Relaxed structures: Fm-3m BaO(100) on I-42d ZnGeAs2(100)

4 cells of BaO(100) on 1 of ZnGeAs2(100), with [001] along [010]; the film is strained by +2.5% and +1.2% in the plane and −0.9% along its normal. The learned potential PET-MAD placed the film on the substrate, for up to three pairs of terminations. DFT then relaxed up to 6 Å on each side of the interface, with the rest of the substrate held and the rest of the film rigid, and the same atoms of each slab alone.

The interface (32 As, 28 Ba, 16 Ge, 28 O and 16 Zn atoms), relaxed in r2SCAN+rVV10:
120
Lattice="5.655 0 0 0 11.166 0 0 0 56" pbc="T T F"
Ge 5.215 6.124 7.506
Zn 0.009 0.007 9.011
As 1.708 1.556 9.15
As 4.008 9.549 9.308
As 4.843 4.76 9.422
As 0.979 6.553 9.469
Ge 2.759 0.016 10.728
Zn 0.159 2.689 10.687
Zn 2.913 5.554 10.773
Ge 5.576 8.371 10.809
As 4.245 1.413 12.14
As 1.444 4.167 12.181
As 1.402 9.747 12.191
As 4.203 6.988 12.252
Zn 0 0 13.598
Ge 2.828 2.792 13.598
Ge 0 5.583 13.598
Zn 2.828 8.374 13.598
As 1.417 1.396 15.012
As 4.241 4.187 15.008
As 1.41 6.979 15.012
As 4.241 9.77 15.015
Ge 2.828 0 16.425
Zn 0 2.792 16.425
Zn 2.828 5.583 16.425
Ge 0 8.374 16.425
As 4.238 1.396 17.839
As 1.414 4.187 17.843
As 4.245 6.979 17.839
As 1.414 9.77 17.836
Zn 0 0 19.253
Ge 2.828 2.792 19.253
Ge 0 5.583 19.253
Zn 2.828 8.374 19.253
As 1.417 1.396 20.667
As 4.241 4.187 20.663
As 1.41 6.979 20.667
As 4.241 9.77 20.67
Ge 2.828 0 22.081
Zn 0 2.792 22.081
Zn 2.828 5.583 22.081
Ge 0 8.374 22.081
As 4.238 1.396 23.494
As 1.414 4.187 23.498
As 4.245 6.979 23.494
As 1.414 9.77 23.491
Zn 0.012 0.014 24.892
Ge 2.84 2.809 24.906
Ge 0 5.579 24.93
Zn 2.796 8.34 24.892
As 4.244 9.749 26.231
As 1.425 1.409 26.301
As 1.406 6.979 26.345
As 4.226 4.192 26.359
Ge 2.847 11.126 27.632
Zn 0.048 2.8 27.746
Ge 5.587 8.372 27.709
Zn 2.828 5.622 27.808
As 1.257 9.955 29.082
As 4.329 1.162 29.198
As 4.471 6.858 29.221
As 1.211 4.362 29.314
Ge 2.72 2.735 29.962
Zn 2.808 8.355 30.052
O 2.796 2.694 31.795
Ba 5.587 2.757 32.093
Ba 2.823 5.595 32.076
O 2.701 8.32 32.057
Ba 5.612 8.39 32.078
Ba 2.826 11.047 32.107
O 5.207 5.174 32.499
O 5.314 10.863 32.462
O 2.743 0.034 34.823
O 0.08 2.695 34.824
O 2.707 5.563 34.842
Ba 2.787 8.316 34.849
O 5.638 8.286 34.825
Ba 2.777 2.759 34.875
Ba 5.614 5.543 34.889
Ba 5.622 11.115 34.895
O 2.764 2.728 37.589
Ba 5.591 2.728 37.589
Ba 2.764 5.519 37.589
O 5.591 5.519 37.589
O 2.764 8.311 37.589
Ba 5.591 8.311 37.589
Ba 2.764 11.102 37.589
O 5.591 11.102 37.589
Ba 2.764 2.728 40.322
O 5.591 2.728 40.322
O 2.764 5.519 40.322
Ba 5.591 5.519 40.322
Ba 2.764 8.311 40.322
O 5.591 8.311 40.322
O 2.764 11.102 40.322
Ba 5.591 11.102 40.322
O 2.764 2.728 43.054
Ba 5.591 2.728 43.054
Ba 2.764 5.519 43.054
O 5.591 5.519 43.054
O 2.764 8.311 43.054
Ba 5.591 8.311 43.054
Ba 2.764 11.102 43.054
O 5.591 11.102 43.054
Ba 2.768 2.731 45.802
Ba 5.595 5.522 45.802
Ba 2.768 8.314 45.802
Ba 5.595 11.105 45.802
O 5.574 2.725 45.858
O 2.747 5.516 45.858
O 5.574 8.308 45.858
O 2.747 11.099 45.858
O 2.757 2.71 48.368
O 5.585 5.502 48.368
O 2.757 8.293 48.368
O 5.585 11.085 48.368
Ba 5.589 2.725 48.49
Ba 2.761 5.516 48.49
Ba 5.589 8.308 48.49
Ba 2.761 11.099 48.49

The strained slab of Fm-3m BaO(100) alone (28 Ba and 28 O atoms), relaxed in r2SCAN+rVV10:
56
Lattice="5.655 0 0 0 11.166 0 0 0 30.24" pbc="T T F"
Ba 5.596 2.708 6.963
Ba 2.767 5.5 6.966
Ba 5.599 8.292 6.965
Ba 2.766 11.082 6.967
O 2.66 2.695 7.087
O 5.49 5.486 7.087
O 2.656 8.278 7.087
O 5.492 11.07 7.087
Ba 2.765 2.715 9.65
O 5.579 2.713 9.579
O 2.754 5.503 9.579
Ba 5.59 5.504 9.649
O 5.58 8.296 9.579
O 2.755 11.085 9.579
Ba 2.765 8.297 9.651
Ba 5.589 11.088 9.651
O 2.761 2.717 12.397
Ba 5.588 2.717 12.397
Ba 2.761 5.509 12.397
O 5.588 5.509 12.397
O 2.761 8.3 12.397
Ba 5.588 8.3 12.397
Ba 2.761 11.092 12.397
O 5.588 11.092 12.397
Ba 2.761 2.717 15.129
O 5.588 2.717 15.129
O 2.761 5.509 15.129
Ba 5.588 5.509 15.129
Ba 2.761 8.3 15.129
O 5.588 8.3 15.129
O 2.761 11.092 15.129
Ba 5.588 11.092 15.129
O 2.761 2.717 17.862
Ba 5.588 2.717 17.862
Ba 2.761 5.509 17.862
O 5.588 5.509 17.862
O 2.761 8.3 17.862
Ba 5.588 8.3 17.862
Ba 2.761 11.092 17.862
O 5.588 11.092 17.862
Ba 2.765 2.72 20.61
Ba 5.592 5.512 20.61
Ba 2.765 8.303 20.61
Ba 5.592 11.095 20.61
O 5.571 2.714 20.666
O 2.744 5.506 20.666
O 5.571 8.297 20.666
O 2.744 11.089 20.666
O 2.754 2.7 23.176
O 5.582 5.491 23.176
O 2.754 8.283 23.176
O 5.582 11.074 23.176
Ba 5.586 2.714 23.297
Ba 2.759 5.506 23.297
Ba 5.586 8.297 23.297
Ba 2.759 11.089 23.297

The interface (32 As, 28 Ba, 16 Ge, 28 O and 16 Zn atoms), relaxed in r2SCAN+rVV10:
120
Lattice="5.655 0 0 0 11.166 0 0 0 53.76" pbc="T T F"
As 1.062 0.611 6.534
As 4.942 9.987 6.637
Ge 2.905 10.941 8.031
Ge 0.466 8.264 8.107
Zn 0.352 2.243 8.19
Zn 2.192 6.415 8.385
As 1.391 4.216 9.317
As 4.122 1.42 9.393
As 4.322 7.1 9.37
As 1.526 9.775 9.664
Zn 5.608 0.058 10.833
Ge 2.806 2.842 10.833
Ge 5.593 5.573 10.799
Zn 2.9 8.329 10.926
As 1.417 1.396 12.265
As 4.241 4.187 12.262
As 1.41 6.979 12.265
As 4.241 9.77 12.269
Ge 2.828 0 13.679
Zn 0 2.792 13.679
Zn 2.828 5.583 13.679
Ge 0 8.374 13.679
As 4.238 1.396 15.093
As 1.414 4.187 15.096
As 4.245 6.979 15.093
As 1.414 9.77 15.089
Zn 0 0 16.506
Ge 2.828 2.792 16.506
Ge 0 5.583 16.506
Zn 2.828 8.374 16.506
As 1.417 1.396 17.92
As 4.241 4.187 17.917
As 1.41 6.979 17.92
As 4.241 9.77 17.924
Ge 2.828 0 19.334
Zn 0 2.792 19.334
Zn 2.828 5.583 19.334
Ge 0 8.374 19.334
As 4.238 1.396 20.748
As 4.245 6.979 20.748
As 1.414 9.77 20.744
As 1.414 4.187 20.751
Zn 0 0 22.162
Ge 2.828 2.792 22.162
Ge 0 5.583 22.162
Zn 2.828 8.374 22.162
As 4.25 9.762 23.533
As 1.39 1.419 23.601
As 4.245 4.184 23.564
As 1.454 6.943 23.59
Ge 2.881 0.016 24.941
Ge 0.018 8.38 24.919
Zn 2.862 5.53 25.049
Zn 5.597 2.839 25.073
As 1.347 9.87 26.336
As 4.36 6.999 26.413
As 3.985 1.49 26.488
As 1.468 4.137 26.47
Zn 0.459 0.771 27.235
Zn 2.681 8.293 27.492
Ge 0.206 5.667 27.862
Ge 2.187 2.296 28.031
As 4.569 4.065 29.156
As 2.008 6.714 29.198
Ba 4.534 1.258 30.75
Ba 1.718 10.002 30.69
Ba 1.708 3.935 30.885
Ba 4.562 7.229 30.887
O 1.498 7.287 30.906
O 4.619 4.432 31.005
O 4.354 9.861 31.016
O 1.43 1.339 31.188
O 4.468 7.031 33.545
O 4.427 1.471 33.566
O 1.677 4.25 33.602
Ba 4.512 4.208 33.617
Ba 1.682 7.043 33.608
O 1.657 9.756 33.553
Ba 4.504 9.856 33.599
Ba 1.671 1.388 33.664
O 1.655 1.428 36.336
Ba 4.482 1.428 36.336
Ba 1.655 4.22 36.336
O 4.482 4.22 36.336
O 1.655 7.011 36.336
Ba 4.482 7.011 36.336
Ba 1.655 9.803 36.336
O 4.482 9.803 36.336
Ba 1.655 1.428 39.068
O 4.482 1.428 39.068
O 1.655 4.22 39.068
Ba 4.482 4.22 39.068
Ba 1.655 7.011 39.068
O 4.482 7.011 39.068
O 1.655 9.803 39.068
Ba 4.482 9.803 39.068
O 1.655 1.428 41.8
Ba 4.482 1.428 41.8
Ba 1.655 4.22 41.8
O 4.482 4.22 41.8
O 1.655 7.011 41.8
Ba 4.482 7.011 41.8
Ba 1.655 9.803 41.8
O 4.482 9.803 41.8
Ba 1.659 1.431 44.548
Ba 4.486 4.223 44.548
Ba 1.659 7.014 44.548
Ba 4.486 9.806 44.548
O 4.465 1.425 44.605
O 1.638 4.216 44.605
O 4.465 7.008 44.605
O 1.638 9.8 44.605
O 1.648 1.41 47.114
O 4.476 4.202 47.114
O 1.648 6.993 47.114
O 4.476 9.785 47.114
Ba 4.48 1.425 47.236
Ba 1.652 4.217 47.236
Ba 4.48 7.008 47.236
Ba 1.652 9.8 47.236
